Relaxed structures from a DFT study of interstitial O in amorphous In-Ga oxide (In:Ga = 1:5)

They can include metastable forms and reference structures, such as a clean host or a free molecule. Learned potentials proposed many of the starting structures, and made any amorphous part.

A periodic cell (Ga60In12O109, charge -2), relaxed in HSE06:
181
Lattice="12.9808 0 0 0 12.9808 0 0 0 12.9808" pbc="T T T"
Ga 1.025 10.406 0.017
O 6.353 9.866 0.09
O 12.701 11.742 0.089
Ga 0.462 7.219 0.462
O 8.388 0.775 0.633
O 10.535 8.559 0.565
O 4.613 2.112 0.731
O 2.371 7.434 0.783
O 0.441 1.592 0.86
O 2.136 3.584 0.851
O 12.392 4.081 0.93
Ga 5.821 6.243 0.968
O 7.607 3.844 1.102
O 9.057 10.942 1.071
Ga 12.641 0.055 1.385
O 5.082 7.903 1.429
Ga 3.899 3.678 1.453
In 10.803 2.846 1.621
In 10.673 6.606 1.579
Ga 5.07 0.388 1.699
O 10.9 0.66 1.685
Ga 7.643 2.092 1.673
Ga 5.759 9.757 1.84
O 1.446 10.391 1.759
Ga 9.373 12.619 1.791
Ga 10.035 9.612 1.922
O 7.343 6.288 2.04
O 4.717 5.236 2.14
Ga 0.709 3.401 2.181
O 12.758 6.911 2.168
Ga 3.369 8.094 2.179
O 5.926 11.719 2.208
O 10.075 4.832 2.445
O 3.977 9.869 2.42
O 3.441 12.94 2.57
O 6.337 1.379 2.717
Ga 8.079 4.709 2.838
Ga 2.771 11.203 2.796
O 8.965 2.539 2.944
O 9.782 8.064 3.042
O 10.988 10.743 2.96
O 0.281 12.549 3.005
O 7.04 9.605 3.246
O 3.635 3.145 3.274
O 11.944 2.906 3.359
O 1.11 4.841 3.431
O 1.336 2.133 3.529
O 8.632 12.264 3.476
In 7.697 7.611 3.633
In 12.973 10.49 3.584
Ga 0.802 6.884 3.741
O 2.556 7.548 3.735
Ga 6.974 11.496 3.676
Ga 2.992 1.371 3.784
O 6.525 3.975 3.816
Ga 5.19 5.28 3.934
O 12.677 8.488 4.244
In 12.647 1.053 4.342
In 11.209 4.579 4.32
O 8.48 5.751 4.314
O 1.944 10.553 4.311
Ga 6.24 2.277 4.463
Ga 2.434 4.057 4.466
O 5.828 6.94 4.459
Ga 10.933 8.112 4.61
Ga 9.34 1.96 4.667
O 10.626 0.729 4.851
O 4.666 1.411 4.878
In 10.149 11.61 4.867
O 3.753 5.261 5.117
O 2.651 0.048 5.161
O 10.97 6.396 5.296
O 12.203 11.574 5.312
O 6.195 12.068 5.284
O 7.715 1.577 5.394
O 10.058 9.473 5.429
O 9.748 3.596 5.542
O 1.038 6.311 5.577
Ga 4.44 12.623 5.656
In 2.954 7.144 5.93
O 2.447 2.906 5.969
O 8.041 7.754 5.953
Ga 2.213 10.463 6.097
O 12.251 4 6.198
Ga 6.234 7.268 6.242
O 0.291 1.209 6.306
In 8.918 5.777 6.277
O 3.98 10.861 6.276
O 5.936 3.021 6.456
O 8.781 11.387 6.507
Ga 4.139 2.57 6.643
Ga 8.585 9.449 6.577
O 1.67 8.806 6.679
Ga 1.954 0.504 6.838
O 4.688 8.059 6.769
Ga 0.001 5.579 6.87
O 6.744 9.793 6.899
Ga 7.005 11.714 6.993
O 6.847 5.734 7.083
Ga 12.585 11.639 7.062
Ga 7.533 1.986 7.235
Ga 10.629 3.418 7.242
O 1.423 11.722 7.243
O 4.066 0.716 7.286
Ga 0.566 2.756 7.335
Ga 4.922 9.793 7.533
O 9.439 1.971 7.63
Ga 0.221 8.474 7.801
O 12.122 9.945 7.758
O 10.081 5.102 7.885
O 12.236 6.862 7.948
O 7.032 0.375 8.005
O 4.127 3.869 8.04
O 1.059 4.44 7.984
Ga 5.925 4.427 7.979
O 2.769 6.601 8.108
O 11.437 12.515 8.166
O 9.207 9.235 8.339
O 1.752 1.594 8.398
O 11.939 2.642 8.381
O 5.589 11.379 8.362
O 7.16 3.185 8.643
Ga 2.691 4.849 8.685
Ga 10.258 0.808 8.806
Ga 4.645 12.861 8.841
O 3.555 9.497 8.901
In 10.473 10.761 8.855
Ga 10.832 6.163 9.333
Ga 2.803 7.884 9.392
O 9.155 12.359 9.394
O 0.998 8.479 9.519
O 3.012 12.365 9.576
O 5.773 5.298 9.721
Ga 8.392 8.424 9.723
O 8.959 6.654 9.895
O 6.649 8 9.946
Ga 7.378 12.944 9.882
Ga 1.783 0.7 10.028
Ga 11.882 2.989 10.191
O 5.494 0.498 10.31
Ga 3.085 10.668 10.294
O 10.561 1.746 10.395
Ga 7.084 2.967 10.441
O 11.298 7.717 10.398
O 2.91 4.826 10.476
O 11.46 4.8 10.476
O 0.112 0.472 10.622
Ga 7.207 6.149 10.581
O 11.668 10.544 10.603
Ga 12.682 8.937 10.755
O 7.946 1.439 10.904
Ga 4.62 4.58 10.99
O 3.557 7.569 11.059
O 5.388 2.936 11.169
O 7.865 4.44 11.162
O 7.322 11.587 11.155
O 9.101 9.046 11.293
O 4.58 10.347 11.272
O 1.626 10.714 11.327
O 0.282 3.245 11.376
Ga 12.083 12.197 11.388
O 2.707 1.527 11.476
In 5.454 8.462 11.643
Ga 9.489 1.314 11.944
Ga 4.581 1.401 11.89
Ga 10.225 7.568 11.967
In 9.072 10.927 12.013
O 10.322 12.6 11.968
O 1.079 5.982 12.145
Ga 5.803 11.381 12.146
Ga 12.56 4.87 12.159
Ga 2.848 6.285 12.244
O 6.41 6.692 12.223
O 0.193 8.827 12.525
Ga 1.44 2.398 12.553
O 9.89 2.986 12.733
Ga 8.758 4.484 12.736
O 4.281 5.189 12.716
O 11.745 6.472 12.744
O 9.253 6.213 12.883
O 5.003 12.818 12.878
